Relaxed crystal structures

MgHgGe2P4 (I-4), relaxed in r2SCAN:
{"group": "I-4", "cell": {"a": 5.739, "c": 10.773}, "sites": [["Mg", "2a", 0, 0, 0], ["Hg", "2c", 0, 0.5, 0.25], ["Ge", "2b", 0, 0, 0.5], ["Ge", "2d", 0, 0.5, 0.75], ["P", "8g", 0.219, 0.747, 0.6234]]}

CaCdSi2P4 (I-4), relaxed in r2SCAN:
{"group": "I-4", "cell": {"a": 6.198, "c": 9.112}, "sites": [["Ca", "2a", 0, 0, 0], ["Cd", "2c", 0, 0.5, 0.25], ["Si", "2b", 0, 0, 0.5], ["Si", "2d", 0, 0.5, 0.75], ["P", "8g", 0.1852, 0.76, 0.6308]]}

CaCdSi2P4 (C2), relaxed in r2SCAN:
{"group": "C2", "cell": {"a": 8.442, "b": 8.94, "c": 6.228, "beta": 132.66}, "sites": [["Ca", "2a", 0, 0, 0], ["Cd", "2b", 0, 0.2087, 0.5], ["Si", "2a", 0, 0.4531, 0], ["Si", "2b", 0, 0.7081, 0.5], ["P", "4c", 0.1828, 0.5762, 0.4193], ["P", "4c", 0.2487, 0.3186, 0.0584]]}

CaHgSi2P4 (I-4), relaxed in r2SCAN:
{"group": "I-4", "cell": {"a": 6.116, "c": 9.484}, "sites": [["Ca", "2a", 0, 0, 0], ["Hg", "2c", 0, 0.5, 0.25], ["Si", "2b", 0, 0, 0.5], ["Si", "2d", 0, 0.5, 0.75], ["P", "8g", 0.1858, 0.7592, 0.6296]]}
